Relaxed structures: amorphous P0.7Mg0.3O2.05 on GaN

The learned potential PET-MAD made the insulator by melting and quenching. DFT then relaxed each cell, the stacks only partly.

A periodic stack with two interfaces, and hydrogen caps where the channel is cut (Ga120H18Mg12N120O91P28), relaxed in r2SCAN:
389
Lattice="9.5674 5.5237 0 -9.5674 5.5237 0 0 0 50.5363" pbc="T T T"
Ga -1.602 2.745 0.036
Ga -3.152 5.53 0.037
Ga -4.786 2.784 0.059
Ga 3.177 5.522 0.086
Ga 6.326 5.537 0.075
Ga -6.301 5.58 0.076
Ga -1.579 8.284 0.052
N -7.961 4.61 0.518
N 0.003 1.805 0.568
N -1.551 4.594 0.624
N -3.187 7.369 0.61
N -3.204 1.858 0.669
N 3.223 1.891 0.737
N -4.734 4.619 0.684
N 1.581 4.555 0.651
N 4.751 4.593 0.687
N 7.933 4.604 0.676
N 0.019 7.365 0.656
N 3.199 7.39 0.667
Ga 1.591 10.124 2.547
Ga -3.194 1.843 2.611
Ga 0.006 1.834 2.562
Ga 3.197 1.86 2.627
Ga -4.774 4.607 2.618
Ga -1.582 4.604 2.587
Ga 1.59 4.591 2.589
Ga 4.775 4.595 2.606
Ga 7.967 4.604 2.605
Ga -3.197 7.372 2.579
Ga 0.006 7.363 2.591
Ga 3.187 7.371 2.603
N 0 0 3.237
N -4.784 2.762 3.237
N -1.595 2.762 3.237
N 1.595 2.762 3.237
N 4.784 2.762 3.237
N -6.378 5.524 3.237
N -3.189 5.524 3.237
N 0 5.524 3.237
N 3.189 5.524 3.237
N 6.378 5.524 3.237
N -1.595 8.286 3.237
N 1.595 8.286 3.237
Ga 0 0 5.194
Ga -4.784 2.762 5.194
Ga -1.595 2.762 5.194
Ga 1.595 2.762 5.194
Ga 4.784 2.762 5.194
Ga -6.378 5.524 5.194
Ga -3.189 5.524 5.194
Ga 0 5.524 5.194
Ga 3.189 5.524 5.194
Ga 6.378 5.524 5.194
Ga -1.595 8.286 5.194
Ga 1.595 8.286 5.194
N -3.189 1.841 5.835
N 0 1.841 5.835
N 3.189 1.841 5.835
N -7.973 4.603 5.835
N -4.784 4.603 5.835
N -1.595 4.603 5.835
N 1.595 4.603 5.835
N 4.784 4.603 5.835
N 7.973 4.603 5.835
N -3.189 7.365 5.835
N 0 7.365 5.835
N 3.189 7.365 5.835
Ga -3.189 1.841 7.792
Ga 0 1.841 7.792
Ga 3.189 1.841 7.792
Ga -7.973 4.603 7.792
Ga -4.784 4.603 7.792
Ga -1.595 4.603 7.792
Ga 1.595 4.603 7.792
Ga 4.784 4.603 7.792
Ga 7.973 4.603 7.792
Ga -3.189 7.365 7.792
Ga 0 7.365 7.792
Ga 3.189 7.365 7.792
N 0 0 8.432
N -4.784 2.762 8.432
N -1.595 2.762 8.432
N 1.595 2.762 8.432
N 4.784 2.762 8.432
N -6.378 5.524 8.432
N -3.189 5.524 8.432
N 0 5.524 8.432
N 3.189 5.524 8.432
N 6.378 5.524 8.432
N -1.595 8.286 8.432
N 1.595 8.286 8.432
Ga 0 0 10.389
Ga -4.784 2.762 10.389
Ga -1.595 2.762 10.389
Ga 1.595 2.762 10.389
Ga 4.784 2.762 10.389
Ga -6.378 5.524 10.389
Ga -3.189 5.524 10.389
Ga 0 5.524 10.389
Ga 3.189 5.524 10.389
Ga 6.378 5.524 10.389
Ga -1.595 8.286 10.389
Ga 1.595 8.286 10.389
N -3.189 1.841 11.029
N 0 1.841 11.029
N 3.189 1.841 11.029
N -7.973 4.603 11.029
N -4.784 4.603 11.029
N -1.595 4.603 11.029
N 1.595 4.603 11.029
N 4.784 4.603 11.029
N 7.973 4.603 11.029
N -3.189 7.365 11.029
N 0 7.365 11.029
N 3.189 7.365 11.029
H -3.189 1.841 12.049
H 0 1.841 12.049
H 3.189 1.841 12.049
H -7.973 4.603 12.049
H -1.595 4.603 12.049
H 4.784 4.603 12.049
H -3.189 7.365 12.049
H 0 7.365 12.049
H 3.189 7.365 12.049
H -3.189 1.841 16.009
H 0 1.841 16.009
H 3.189 1.841 16.009
H -7.973 4.603 16.009
H -1.595 4.603 16.009
H 4.784 4.603 16.009
H -3.189 7.365 16.009
H 0 7.365 16.009
H 3.189 7.365 16.009
N -3.189 1.841 17.029
N 0 1.841 17.029
N 3.189 1.841 17.029
N -7.973 4.603 17.029
N -4.784 4.603 17.029
N -1.595 4.603 17.029
N 1.595 4.603 17.029
N 4.784 4.603 17.029
N 7.973 4.603 17.029
N -3.189 7.365 17.029
N 0 7.365 17.029
N 3.189 7.365 17.029
Ga 0 0 17.669
Ga -4.784 2.762 17.669
Ga -1.595 2.762 17.669
Ga 1.595 2.762 17.669
Ga 4.784 2.762 17.669
Ga -6.378 5.524 17.669
Ga -3.189 5.524 17.669
Ga 0 5.524 17.669
Ga 3.189 5.524 17.669
Ga 6.378 5.524 17.669
Ga -1.595 8.286 17.669
Ga 1.595 8.286 17.669
N 0 0 19.626
N -4.784 2.762 19.626
N -1.595 2.762 19.626
N 1.595 2.762 19.626
N 4.784 2.762 19.626
N -6.378 5.524 19.626
N -3.189 5.524 19.626
N 0 5.524 19.626
N 3.189 5.524 19.626
N 6.378 5.524 19.626
N -1.595 8.286 19.626
N 1.595 8.286 19.626
Ga -3.189 1.841 20.266
Ga 0 1.841 20.266
Ga 3.189 1.841 20.266
Ga -7.973 4.603 20.266
Ga -4.784 4.603 20.266
Ga -1.595 4.603 20.266
Ga 1.595 4.603 20.266
Ga 4.784 4.603 20.266
Ga 7.973 4.603 20.266
Ga -3.189 7.365 20.266
Ga 0 7.365 20.266
Ga 3.189 7.365 20.266
N -3.189 1.841 22.223
N 0 1.841 22.223
N 3.189 1.841 22.223
N -7.973 4.603 22.223
N -4.784 4.603 22.223
N -1.595 4.603 22.223
N 1.595 4.603 22.223
N 4.784 4.603 22.223
N 7.973 4.603 22.223
N -3.189 7.365 22.223
N 0 7.365 22.223
N 3.189 7.365 22.223
Ga 0 0 22.863
Ga -4.784 2.762 22.863
Ga -1.595 2.762 22.863
Ga 1.595 2.762 22.863
Ga 4.784 2.762 22.863
Ga -6.378 5.524 22.863
Ga -3.189 5.524 22.863
Ga 0 5.524 22.863
Ga 3.189 5.524 22.863
Ga 6.378 5.524 22.863
Ga -1.595 8.286 22.863
Ga 1.595 8.286 22.863
N 0 0 24.82
N -4.784 2.762 24.82
N -1.595 2.762 24.82
N 1.595 2.762 24.82
N 4.784 2.762 24.82
N -6.378 5.524 24.82
N -3.189 5.524 24.82
N 0 5.524 24.82
N 3.189 5.524 24.82
N 6.378 5.524 24.82
N -1.595 8.286 24.82
N 1.595 8.286 24.82
Ga -4.783 4.607 25.443
Ga -1.588 4.599 25.411
Ga 4.786 4.603 25.428
Ga -3.188 1.841 25.484
Ga -0.007 1.842 25.473
Ga -7.967 4.606 25.465
Ga 1.595 4.593 25.481
Ga 7.966 4.611 25.469
Ga -6.377 7.362 25.49
Ga -3.195 7.372 25.455
Ga -0.002 7.366 25.479
Ga 3.198 7.37 25.469
N -1.558 4.6 27.301
N 4.778 4.606 27.326
N -0.028 1.83 27.427
N -7.95 4.608 27.415
N -4.755 4.628 27.365
N 7.959 4.627 27.417
N -3.205 7.388 27.398
N 3.218 7.387 27.427
N -3.186 1.841 27.454
N 1.604 4.571 27.457
N -6.377 7.346 27.462
N 0.002 7.373 27.464
Ga -3.14 5.53 27.925
Ga -1.602 2.797 28.038
Ga 4.777 2.794 28.031
Ga 0.003 5.504 28.023
Ga 3.206 5.529 27.996
Ga -1.615 8.304 28.045
Ga 1.614 8.298 28.042
Ga 0.008 11.037 28.024
Ga 1.577 2.714 28.115
Ga -4.751 2.808 28.063
Ga -6.342 5.498 28.074
Ga 6.338 5.51 28.054
O -2.672 5.543 29.7
O 1.347 2.031 29.808
O 4.619 3.19 29.848
O -4.512 3.25 29.845
O 3.371 5.398 29.825
O -2.006 8.556 29.797
O 0.102 10.482 29.793
O -1.669 3.195 29.852
O -6.17 5.146 29.897
O -0.174 5.208 29.852
O 5.886 5.431 29.858
O 1.793 8.108 29.857
P -1.574 4.658 30.349
P 4.631 4.695 30.404
P -5.239 4.258 30.759
P -1.704 8.296 31.278
P 0.088 10.482 31.303
P 1.401 2.155 31.358
P 2.006 8.214 31.355
O -0.561 7.389 31.509
O -4.421 5.035 31.717
O 3.434 8.811 31.653
O 0.35 0.859 31.829
O 0.804 3.418 31.844
O -1.612 4.839 31.837
O 1.185 9.515 31.85
O -1.258 9.851 31.791
O 2.746 1.776 31.872
O 4.572 4.531 31.881
O -2.971 7.881 31.989
Mg 0.474 5.459 32.109
O 1.883 6.967 32.117
Mg -5.033 8.072 32.065
Mg -3.055 5.923 32.892
O -4.685 7.046 33.718
O 0.359 5.426 34.019
O -0.318 7.828 34.44
O -2.045 6.046 34.523
P -0.58 6.292 34.788
O 0.524 10.173 34.797
O 3.873 5.374 35.112
P -4.838 7.499 35.147
O 3.366 2.838 35.364
O 5.555 3.364 35.396
P 0.599 8.828 35.352
O 1.949 8.148 35.477
P 4.202 4.144 35.885
Mg 3.431 7.109 35.865
O -4.658 6.452 36.159
O -0.202 6.179 36.31
O 4.922 7.804 36.802
O -0.151 8.669 36.758
O -2.242 1.5 37.242
O -2.858 4.031 37.187
O 4.176 4.29 37.358
P -3.361 2.667 37.459
O -2.111 7.272 37.474
P -0.608 7.286 37.483
Mg -3.433 5.864 37.556
O 0.186 7.022 38.673
P 7.254 6.561 38.804
O -3.351 2.286 39.042
O 6.549 5.273 38.993
Mg 5.063 4.089 39.081
O -4.626 5.654 39.071
O -1.018 1.185 39.503
O -3.902 7.953 39.766
P -4.653 6.706 40.144
O 3.421 4.17 40.158
O -6.249 7.159 40.289
O 1.207 2.907 40.553
P 2.681 3.013 40.716
Mg 0.041 1.484 41.084
O -4.295 6.188 41.51
O -1.39 1.929 42.337
O 2.953 3.028 42.33
O -8.412 5.89 42.361
O 5.732 6.621 42.445
Mg -4.651 5.231 43.038
O -4.986 3.344 43.145
P 7.198 6.728 43.171
P 5.016 7.52 43.596
P 2.349 3.399 43.722
P -7.848 6.077 43.728
O 7.616 5.424 43.753
O 1.637 4.675 43.919
O -6.323 5.955 43.906
O 1.45 2.111 44.14
O -1.385 5.511 44.248
O -3.078 2.137 44.294
O -3.72 6.453 44.408
O 4.056 6.725 44.391
O 3.581 3.435 44.636
O -1.771 8.07 44.551
P -2.198 6.64 44.671
Mg -0.857 9.761 44.739
O -8.511 5.138 44.775
Mg -5.319 7.243 45.121
Mg 3.116 5.361 45.408
O -1.249 1.644 46.471
O -2.323 6.551 46.474
O 3.564 8.878 46.476
Mg 1.737 9.719 46.527
O 1.825 6.282 46.659
O -0.241 9.363 46.68
O 4.629 4.869 46.757
O -6.228 7.151 46.757
O -3.626 2.456 46.919
O -1.771 4.136 46.86
O -4.138 4.87 46.989
O 7.001 4.307 47.191
P -2.029 2.577 47.252
P -4.794 3.433 47.32
P -2.655 5.347 47.311
P 5.543 4.568 47.869
P -1.151 9.589 47.87
O -7.683 5.477 47.968
P 1.686 6.366 48.141
P -6.811 6.719 48.054
O 1.646 7.875 48.626
O 1.961 2.36 48.733
O 5.236 3.3 48.696
O 8.824 5.277 48.711
O 0.394 5.677 48.689
O -1.921 2.611 48.766
O -5.01 3.294 48.807
O -2.585 5.62 48.783
O 2.909 5.694 48.824
O 5.839 5.74 48.834
O -1.295 8.355 48.759
O -5.633 6.299 49.024
Ga -0.055 11.013 50.45
Ga 1.644 2.719 50.526
Ga 4.789 2.769 50.461
Ga 0.038 5.528 50.508
Ga 1.611 8.257 50.469

A periodic stack with two interfaces, and hydrogen caps where the channel is cut (Ga120H18Mg12N120O91P28), relaxed in r2SCAN:
389
Lattice="9.5674 5.5237 0 -9.5674 5.5237 0 0 0 50.3288" pbc="T T T"
Ga -1.578 2.693 0.047
Ga 0.032 5.538 0.031
Ga -1.573 8.317 0.017
Ga 1.587 8.296 0.026
Ga 3.194 5.512 0.109
Ga -3.136 5.59 0.089
Ga -4.734 2.792 0.2
N -6.388 7.358 0.476
N -7.898 4.637 0.593
N -1.575 4.573 0.608
N 7.954 4.654 0.609
N -3.186 7.441 0.644
N 3.205 7.402 0.611
N 0.019 1.797 0.653
N -4.735 4.628 0.674
N 1.598 4.606 0.701
N 4.787 4.607 0.724
N 6.363 7.34 0.68
N 0.005 7.363 0.684
Ga 3.188 1.841 2.521
Ga 0.008 1.828 2.592
Ga -7.96 4.618 2.558
Ga -4.786 4.617 2.625
Ga -1.589 4.597 2.587
Ga 1.593 4.598 2.618
Ga 4.792 4.599 2.617
Ga 7.967 4.616 2.564
Ga 6.381 7.349 2.624
Ga -3.191 7.392 2.592
Ga -0.003 7.363 2.61
Ga 3.182 7.368 2.61
N 0 0 3.237
N -4.784 2.762 3.237
N -1.595 2.762 3.237
N 1.595 2.762 3.237
N 4.784 2.762 3.237
N -6.378 5.524 3.237
N -3.189 5.524 3.237
N 0 5.524 3.237
N 3.189 5.524 3.237
N 6.378 5.524 3.237
N -1.595 8.286 3.237
N 1.595 8.286 3.237
Ga 0 0 5.194
Ga -4.784 2.762 5.194
Ga -1.595 2.762 5.194
Ga 1.595 2.762 5.194
Ga 4.784 2.762 5.194
Ga -6.378 5.524 5.194
Ga -3.189 5.524 5.194
Ga 0 5.524 5.194
Ga 3.189 5.524 5.194
Ga 6.378 5.524 5.194
Ga -1.595 8.286 5.194
Ga 1.595 8.286 5.194
N -3.189 1.841 5.835
N 0 1.841 5.835
N 3.189 1.841 5.835
N -7.973 4.603 5.835
N -4.784 4.603 5.835
N -1.595 4.603 5.835
N 1.595 4.603 5.835
N 4.784 4.603 5.835
N 7.973 4.603 5.835
N -3.189 7.365 5.835
N 0 7.365 5.835
N 3.189 7.365 5.835
Ga -3.189 1.841 7.792
Ga 0 1.841 7.792
Ga 3.189 1.841 7.792
Ga -7.973 4.603 7.792
Ga -4.784 4.603 7.792
Ga -1.595 4.603 7.792
Ga 1.595 4.603 7.792
Ga 4.784 4.603 7.792
Ga 7.973 4.603 7.792
Ga -3.189 7.365 7.792
Ga 0 7.365 7.792
Ga 3.189 7.365 7.792
N 0 0 8.432
N -4.784 2.762 8.432
N -1.595 2.762 8.432
N 1.595 2.762 8.432
N 4.784 2.762 8.432
N -6.378 5.524 8.432
N -3.189 5.524 8.432
N 0 5.524 8.432
N 3.189 5.524 8.432
N 6.378 5.524 8.432
N -1.595 8.286 8.432
N 1.595 8.286 8.432
Ga 0 0 10.389
Ga -4.784 2.762 10.389
Ga -1.595 2.762 10.389
Ga 1.595 2.762 10.389
Ga 4.784 2.762 10.389
Ga -6.378 5.524 10.389
Ga -3.189 5.524 10.389
Ga 0 5.524 10.389
Ga 3.189 5.524 10.389
Ga 6.378 5.524 10.389
Ga -1.595 8.286 10.389
Ga 1.595 8.286 10.389
N -3.189 1.841 11.029
N 0 1.841 11.029
N 3.189 1.841 11.029
N -7.973 4.603 11.029
N -4.784 4.603 11.029
N -1.595 4.603 11.029
N 1.595 4.603 11.029
N 4.784 4.603 11.029
N 7.973 4.603 11.029
N -3.189 7.365 11.029
N 0 7.365 11.029
N 3.189 7.365 11.029
H -3.189 1.841 12.049
H 0 1.841 12.049
H 3.189 1.841 12.049
H -7.973 4.603 12.049
H -1.595 4.603 12.049
H 4.784 4.603 12.049
H -3.189 7.365 12.049
H 0 7.365 12.049
H 3.189 7.365 12.049
H -3.189 1.841 16.009
H 0 1.841 16.009
H 3.189 1.841 16.009
H -7.973 4.603 16.009
H -1.595 4.603 16.009
H 4.784 4.603 16.009
H -3.189 7.365 16.009
H 0 7.365 16.009
H 3.189 7.365 16.009
N -3.189 1.841 17.029
N 0 1.841 17.029
N 3.189 1.841 17.029
N -7.973 4.603 17.029
N -4.784 4.603 17.029
N -1.595 4.603 17.029
N 1.595 4.603 17.029
N 4.784 4.603 17.029
N 7.973 4.603 17.029
N -3.189 7.365 17.029
N 0 7.365 17.029
N 3.189 7.365 17.029
Ga 0 0 17.669
Ga -4.784 2.762 17.669
Ga -1.595 2.762 17.669
Ga 1.595 2.762 17.669
Ga 4.784 2.762 17.669
Ga -6.378 5.524 17.669
Ga -3.189 5.524 17.669
Ga 0 5.524 17.669
Ga 3.189 5.524 17.669
Ga 6.378 5.524 17.669
Ga -1.595 8.286 17.669
Ga 1.595 8.286 17.669
N 0 0 19.626
N -4.784 2.762 19.626
N -1.595 2.762 19.626
N 1.595 2.762 19.626
N 4.784 2.762 19.626
N -6.378 5.524 19.626
N -3.189 5.524 19.626
N 0 5.524 19.626
N 3.189 5.524 19.626
N 6.378 5.524 19.626
N -1.595 8.286 19.626
N 1.595 8.286 19.626
Ga -3.189 1.841 20.266
Ga 0 1.841 20.266
Ga 3.189 1.841 20.266
Ga -7.973 4.603 20.266
Ga -4.784 4.603 20.266
Ga -1.595 4.603 20.266
Ga 1.595 4.603 20.266
Ga 4.784 4.603 20.266
Ga 7.973 4.603 20.266
Ga -3.189 7.365 20.266
Ga 0 7.365 20.266
Ga 3.189 7.365 20.266
N -3.189 1.841 22.223
N 0 1.841 22.223
N 3.189 1.841 22.223
N -7.973 4.603 22.223
N -4.784 4.603 22.223
N -1.595 4.603 22.223
N 1.595 4.603 22.223
N 4.784 4.603 22.223
N 7.973 4.603 22.223
N -3.189 7.365 22.223
N 0 7.365 22.223
N 3.189 7.365 22.223
Ga 0 0 22.863
Ga -4.784 2.762 22.863
Ga -1.595 2.762 22.863
Ga 1.595 2.762 22.863
Ga 4.784 2.762 22.863
Ga -6.378 5.524 22.863
Ga -3.189 5.524 22.863
Ga 0 5.524 22.863
Ga 3.189 5.524 22.863
Ga 6.378 5.524 22.863
Ga -1.595 8.286 22.863
Ga 1.595 8.286 22.863
N 0 0 24.82
N -4.784 2.762 24.82
N -1.595 2.762 24.82
N 1.595 2.762 24.82
N 4.784 2.762 24.82
N -6.378 5.524 24.82
N -3.189 5.524 24.82
N 0 5.524 24.82
N 3.189 5.524 24.82
N 6.378 5.524 24.82
N -1.595 8.286 24.82
N 1.595 8.286 24.82
Ga 1.598 4.606 25.434
Ga 4.784 4.601 25.417
Ga 7.958 4.608 25.436
Ga -0.026 1.849 25.478
Ga 3.186 1.84 25.458
Ga -7.961 4.595 25.478
Ga -4.779 4.613 25.538
Ga -1.588 4.607 25.471
Ga -3.195 7.348 25.467
Ga 0.005 7.367 25.462
Ga 3.213 7.384 25.542
Ga 6.357 7.36 25.475
N 4.764 4.571 27.319
N 3.144 1.862 27.406
N -1.526 4.611 27.405
N 1.61 4.608 27.363
N 7.927 4.614 27.374
N -3.206 7.326 27.407
N 6.293 7.312 27.385
N -0.003 7.384 27.411
N 1.603 10.113 27.447
N -0.095 1.848 27.457
N -4.782 4.707 27.521
N 3.246 7.411 27.54
Ga -4.792 8.27 27.947
Ga -1.628 8.301 27.94
Ga 1.53 2.787 27.974
Ga 0.049 5.535 28.016
Ga 3.205 5.524 27.975
Ga 6.313 5.505 27.994
Ga -0.034 11.024 27.951
Ga -1.767 2.781 28.09
Ga -6.426 5.569 28.133
Ga 1.608 8.274 28.109
Ga -3.087 5.462 28.193
Ga -4.663 2.939 28.396
O -3.001 3.389 29.403
O 1.225 2.764 29.825
O 4.785 3.023 29.83
O 3.407 5.167 29.797
O 5.916 5.315 29.848
O 0.648 5.563 29.812
O -2.305 6.025 29.845
O -1.818 8.472 29.781
O -0.01 10.554 29.752
O -6.98 6.198 29.876
O 1.326 7.984 29.94
O -5.673 3.66 29.98
P 4.698 4.523 30.355
O -1.458 1.381 30.499
P 1.907 1.735 30.724
P 0.909 6.754 30.73
P -1.94 7.244 30.666
P -0.495 0.328 30.915
Mg -2.534 2.82 31.261
P -5.58 4.202 31.432
O -0.531 7.059 31.371
O -5.022 5.595 31.519
O 0.771 0.997 31.589
O 2.745 2.417 31.773
O 4.549 4.388 31.848
Mg -4.875 7.536 31.83
O -2.859 7.485 31.846
O 1.81 6.486 31.92
O -1.041 10.389 32.004
O -4.358 3.302 32.09
O -1.598 4.206 32.164
O 2.781 9.42 32.269
Mg 2.523 4.485 32.537
O 6.55 7.091 33.01
O 0.706 4.311 33.159
P -0.751 4.566 33.353
P 5.379 7.91 33.423
Mg 2.118 7.943 33.478
P -0.669 10.03 33.522
O 0.24 8.859 33.569
Mg -2.483 7.22 33.765
O 4.05 7.376 33.804
O -1.125 5.918 33.936
O -4.525 7.679 33.872
O -2.163 9.49 33.989
O -0.36 0.226 34.248
O 3.258 3.975 34.284
O -3.718 3.436 34.577
O -1.159 3.522 34.554
P 4.248 3.035 34.835
O 1.841 7.202 35.438
P -2.407 3.479 35.514
O 5.385 3.964 35.572
P -2.612 9.337 35.555
O -2.332 7.851 35.733
O -5.935 7.605 35.905
Mg -0.76 0.941 36.004
O 1.06 1.614 36.228
O -2.229 2.205 36.269
O -2.533 4.742 36.318
O 7.635 4.811 36.395
P 1.163 7.508 36.721
P 2.323 2.023 36.946
O -0.02 6.53 37.002
Mg -2.033 6.447 37.057
O 1.087 8.949 37.118
O 2.242 3.441 37.468
Mg 1.132 4.915 37.791
O -6.776 6.478 37.901
O 2.084 6.799 38.076
Mg -7.477 4.775 38.397
O -3.029 7.276 38.548
O -1.645 9.154 39.411
O 0.45 10.492 39.4
P 1.945 7.566 39.474
O 2.827 8.747 39.504
O 0.541 4.836 39.61
O 0.43 7.938 39.618
P -2.83 8.151 39.729
P -0.228 9.382 40.103
O 5.562 3.509 40.165
O 6.308 5.957 40.425
O 2.146 6.49 40.596
P 1.19 5.18 40.903
O -2.285 7.353 40.977
P 5.827 4.863 41.251
O 2.176 4.132 41.411
O -4.472 6.057 41.416
O -0.297 9.335 41.567
O -2.22 4.979 41.728
O 4.348 5.113 41.745
P -3.14 6.261 41.941
O -0.486 3.166 42.042
O 0.197 5.624 42.008
O 6.592 4.263 42.383
P 3.345 4.201 42.626
P -0.942 4.443 42.562
O 3.827 2.861 42.898
Mg -1.56 8.618 42.9
O -2.79 6.867 43.303
O 2.76 5.107 43.662
O -1.18 4.745 44.002
O -0.208 8.272 44.171
Mg -2.407 5.858 45.057
Mg 2.495 5.424 45.547
P 0.07 7.665 45.511
O 1.433 7.067 45.693
O -1.093 6.859 46.05
O -2.746 2.147 46.244
O -3.961 5.311 46.323
O 1.125 4.331 46.461
O 4.246 4.861 46.472
O 0.084 9.061 46.483
O -1.23 3.93 47.288
P -2.336 2.787 47.47
P 0.323 4.219 47.687
P -4.185 5.097 47.774
P 4.488 4.735 47.933
P 0.072 9.136 48.008
O -3.631 3.592 48.198
O -5.621 5.137 48.367
O 4.604 3.254 48.454
O 0.197 5.497 48.54
O 5.762 5.478 48.482
O 1.328 8.407 48.546
O 0.118 10.618 48.456
O 0.777 3.05 48.602
O 3.242 5.387 48.634
O -3.282 6.001 48.635
O -1.217 8.482 48.552
O -1.828 1.986 48.678
Ga 4.783 2.828 50.249
Ga -6.28 5.494 50.172
Ga 1.537 2.807 50.286
Ga 6.323 5.521 50.254
Ga 0.018 11.034 50.274
